Relaxed structures: R-3c NdAlO3(10-11) on R-3c Al2O3(01-12)

2 cells of NdAlO3(10-11) on 2 of Al2O3(01-12), with [1-210] along [01-1-1]; the film is strained by +4.2% and −3.8% in the plane and +0.1% along its normal. The learned potential PET-MAD placed the film on the substrate, for up to three pairs of terminations. DFT then relaxed up to 6 Å on each side of the interface, with the rest of the substrate held and the rest of the film rigid, and the same atoms of each slab alone.

The interface (58 Al, 18 Nd and 114 O atoms), relaxed in r2SCAN+rVV10:
190
Lattice="0 5.1145 0 -9.4981 0 0 0 0 51.2" pbc="T T F"
O -6.357 1.017 6.892
O -1.608 1.017 6.892
O -5.515 3.575 6.893
O -0.766 3.575 6.893
Al -4.884 0.123 7.3
Al -0.135 0.123 7.3
Al -6.988 2.68 7.301
Al -2.239 2.68 7.301
O -8.568 1.597 7.806
O -3.819 1.597 7.806
O -8.053 4.154 7.806
O -3.304 4.154 7.806
Al -7.141 0.474 8.581
Al -2.392 0.474 8.581
Al -9.48 3.032 8.582
Al -4.731 3.032 8.582
O -6.388 2.291 9.031
O -1.639 2.291 9.031
O -5.484 4.849 9.032
O -0.735 4.849 9.032
O -7.86 0.562 10.307
O -3.111 0.562 10.307
O -8.762 3.118 10.308
O -4.013 3.118 10.308
Al -7.122 2.348 10.693
Al -2.373 2.348 10.693
Al -4.75 4.905 10.694
Al -0.001 4.905 10.694
O -5.669 1.233 11.401
O -0.92 1.233 11.401
O -6.203 3.791 11.401
O -1.454 3.791 11.401
Al -7.124 0.119 12.109
Al -2.375 0.119 12.109
Al -4.749 2.676 12.109
Al 0 2.676 12.109
O -7.851 1.909 12.465
O -3.102 1.909 12.465
O -8.771 4.466 12.465
O -4.022 4.466 12.465
O -6.396 0.206 13.81
O -1.647 0.206 13.81
O -5.476 2.763 13.81
O -0.727 2.763 13.81
Al -7.124 1.996 14.165
Al -2.375 1.996 14.165
Al -4.749 4.553 14.165
Al 0 4.553 14.165
O -8.578 0.881 14.873
O -3.829 0.881 14.873
O -8.044 3.438 14.873
O -3.295 3.438 14.873
Al -4.749 2.323 15.581
Al 0 2.323 15.581
Al -7.124 4.881 15.581
Al -2.375 4.881 15.581
O -6.396 1.556 15.936
O -1.647 1.556 15.936
O -5.476 4.114 15.936
O -0.727 4.114 15.936
O -8.771 2.411 17.282
O -4.022 2.411 17.282
O -7.851 4.968 17.282
O -3.102 4.968 17.282
Al -7.124 1.643 17.637
Al -2.375 1.643 17.637
Al -4.749 4.201 17.637
Al 0 4.201 17.637
O -5.673 0.525 18.341
O -0.917 0.529 18.321
O -6.209 3.084 18.344
O -1.451 3.085 18.334
Al -9.488 1.957 19.044
Al -2.385 4.524 19.033
Al -4.754 1.966 19.051
Al -7.107 4.535 19.077
O -3.109 1.201 19.41
O -8.751 3.768 19.421
O -4.036 3.758 19.425
O -7.862 1.181 19.463
O -5.509 2.011 20.726
O -0.685 2.021 20.711
O -1.652 4.618 20.687
O -6.413 4.602 20.794
Al -2.326 1.263 21.107
Al -4.775 3.83 21.138
Al -9.474 3.895 21.087
Al -7.141 1.236 21.213
O -3.285 2.668 21.814
O -3.823 0.152 21.885
O -8.008 2.722 21.935
O -8.565 0.161 22.071
Al -4.822 1.629 22.41
Al -0.058 1.766 22.52
Al -2.417 4.162 22.474
O -0.782 3.414 22.657
Al -6.941 4.117 22.737
O -1.577 0.784 22.845
O -5.38 3.29 22.866
O -6.276 0.746 23.011
O -2.596 3.936 24.277
O -9.309 1.828 24.397
Nd -0.217 4.654 24.427
O -7.48 3.781 24.559
Al -8.007 2.258 25.493
Al -3.248 4.593 25.667
Nd -6.413 4.696 26.427
O -8.494 0.684 26.49
O -4.226 0.68 26.481
O -6.474 2.195 26.536
O -1.667 4.898 26.543
Nd -1.638 2.175 26.628
O -3.812 3.258 26.587
O -9.025 3.24 26.698
Al -4.842 2.114 27.531
Al -0.019 4.731 27.654
O -0.647 1.09 28.542
O -5.491 3.549 28.534
Nd -7.902 2.089 28.648
O -3.194 2.033 28.677
O -7.969 4.649 28.733
Nd -3.299 4.641 28.732
O -5.643 0.975 28.839
O -1.014 3.617 28.846
Al -1.6 2.082 29.787
Al -6.37 4.627 29.771
O -2.354 0.628 30.643
O -7.103 3.186 30.643
O -0.024 1.948 30.918
Nd -4.72 2.082 30.878
O -4.773 4.505 30.918
Nd -9.469 4.639 30.878
O -7.174 0.63 31.054
O -2.425 3.188 31.054
Al -7.881 2.083 31.954
Al -3.132 4.64 31.954
O -3.835 0.979 32.856
O -8.584 3.537 32.856
Nd -1.548 2.085 33.033
O -6.237 2.219 32.989
Nd -6.297 4.642 33.033
O -1.488 4.776 32.989
O -8.659 0.983 33.266
O -3.91 3.54 33.266
Al -4.699 2.083 34.125
Al -9.448 4.641 34.125
O -5.487 0.628 34.984
O -0.738 3.186 34.984
Nd -7.853 2.082 35.219
Nd -3.104 4.639 35.219
O -3.158 1.948 35.259
O -7.907 4.505 35.259
O -0.809 0.63 35.395
O -5.558 3.188 35.395
Al -1.517 2.083 36.295
Al -6.266 4.64 36.295
O -6.969 0.979 37.198
O -2.22 3.537 37.198
O -9.37 2.219 37.33
O -4.621 4.776 37.33
Nd -4.682 2.085 37.374
Nd -9.431 4.642 37.374
O -2.294 0.983 37.608
O -7.043 3.54 37.608
Al -7.798 2.106 38.511
Al -3.049 4.647 38.487
O -8.57 0.691 39.428
O -3.72 3.167 39.356
Nd -1.386 2.099 39.548
O -6.214 2.027 39.579
O -1.465 4.609 39.63
Nd -6.248 4.666 39.571
O -3.923 0.613 39.737
O -8.629 3.245 39.765
Al -4.6 2.073 40.617
Al -9.3 4.661 40.805
O -5.183 3.564 41.447
O -0.526 0.978 41.726
O -3.002 2.107 41.731
Nd -3.007 4.665 41.737
O -7.617 4.728 41.767
Nd -7.696 2.131 41.868
O -5.457 1.022 41.975
O -0.694 3.543 41.99
Al -1.428 2.137 42.685
Al -5.977 4.491 42.757
O -6.611 3.051 43.664
O -4.446 4.687 43.784
Nd -4.399 2.048 43.996
O -2.16 1.983 44.207

The strained slab of R-3c NdAlO3(10-11) alone (18 Al, 18 Nd and 54 O atoms), relaxed in r2SCAN+rVV10:
90
Lattice="0 5.1145 0 -9.4981 0 0 0 0 33.6" pbc="T T F"
O -2.464 4.748 6.773
Nd -0.242 4.734 7.033
O -0.251 2.066 7.246
O -7.557 3.681 7.346
Al -8.188 2.256 8.234
Al -3.224 4.58 8.273
O -8.671 0.581 8.986
O -3.88 3.124 8.955
O -6.55 2.007 9.245
Nd -6.489 4.613 9.15
O -4.194 0.563 9.264
Nd -1.627 2.09 9.259
O -1.658 4.66 9.257
O -8.985 3.151 9.565
Al -4.837 2.069 10.15
Al -0.057 4.672 10.352
O -5.491 3.536 11.149
O -0.686 1.055 11.201
O -3.188 2.117 11.313
Nd -7.891 2.058 11.392
Nd -3.275 4.628 11.397
O -7.927 4.722 11.363
O -5.586 0.977 11.569
O -0.958 3.618 11.622
Al -6.344 4.632 12.443
Al -1.604 2.088 12.46
O -2.36 0.628 13.321
O -7.109 3.185 13.321
O -0.03 1.948 13.595
Nd -4.725 2.082 13.556
O -4.779 4.505 13.595
Nd -9.474 4.639 13.556
O -7.179 0.63 13.732
O -2.43 3.188 13.732
Al -7.887 2.083 14.632
Al -3.138 4.64 14.632
O -3.841 0.979 15.534
O -8.59 3.536 15.534
Nd -1.554 2.084 15.711
O -6.243 2.219 15.666
Nd -6.303 4.641 15.711
O -1.493 4.776 15.666
O -8.665 0.982 15.944
O -3.916 3.54 15.944
Al -4.705 2.083 16.803
Al -9.454 4.64 16.803
O -5.493 0.628 17.662
O -0.744 3.185 17.662
O -3.164 1.948 17.937
Nd -7.859 2.082 17.897
O -7.913 4.505 17.937
Nd -3.11 4.639 17.897
O -0.815 0.63 18.073
O -5.564 3.188 18.073
Al -1.523 2.083 18.973
Al -6.272 4.64 18.973
O -6.975 0.979 19.875
O -2.225 3.536 19.875
O -9.376 2.219 20.008
O -4.627 4.776 20.008
Nd -4.688 2.084 20.052
Nd -9.437 4.641 20.052
O -2.3 0.982 20.285
O -7.049 3.54 20.285
Al -7.804 2.105 21.189
Al -3.054 4.646 21.165
O -3.726 3.167 22.034
O -8.576 0.69 22.106
Nd -1.392 2.099 22.226
Nd -6.254 4.665 22.248
O -6.22 2.027 22.257
O -1.471 4.609 22.307
O -3.929 0.612 22.415
O -8.635 3.245 22.442
Al -4.606 2.072 23.295
Al -9.306 4.661 23.483
O -5.188 3.564 24.125
O -0.531 0.978 24.404
O -3.008 2.107 24.409
O -7.623 4.727 24.445
Nd -3.013 4.665 24.415
Nd -7.702 2.131 24.545
O -5.463 1.021 24.652
O -0.7 3.543 24.667
Al -1.433 2.137 25.363
Al -5.983 4.491 25.435
O -6.616 3.051 26.341
O -4.451 4.686 26.462
Nd -4.405 2.048 26.674
O -2.166 1.983 26.884
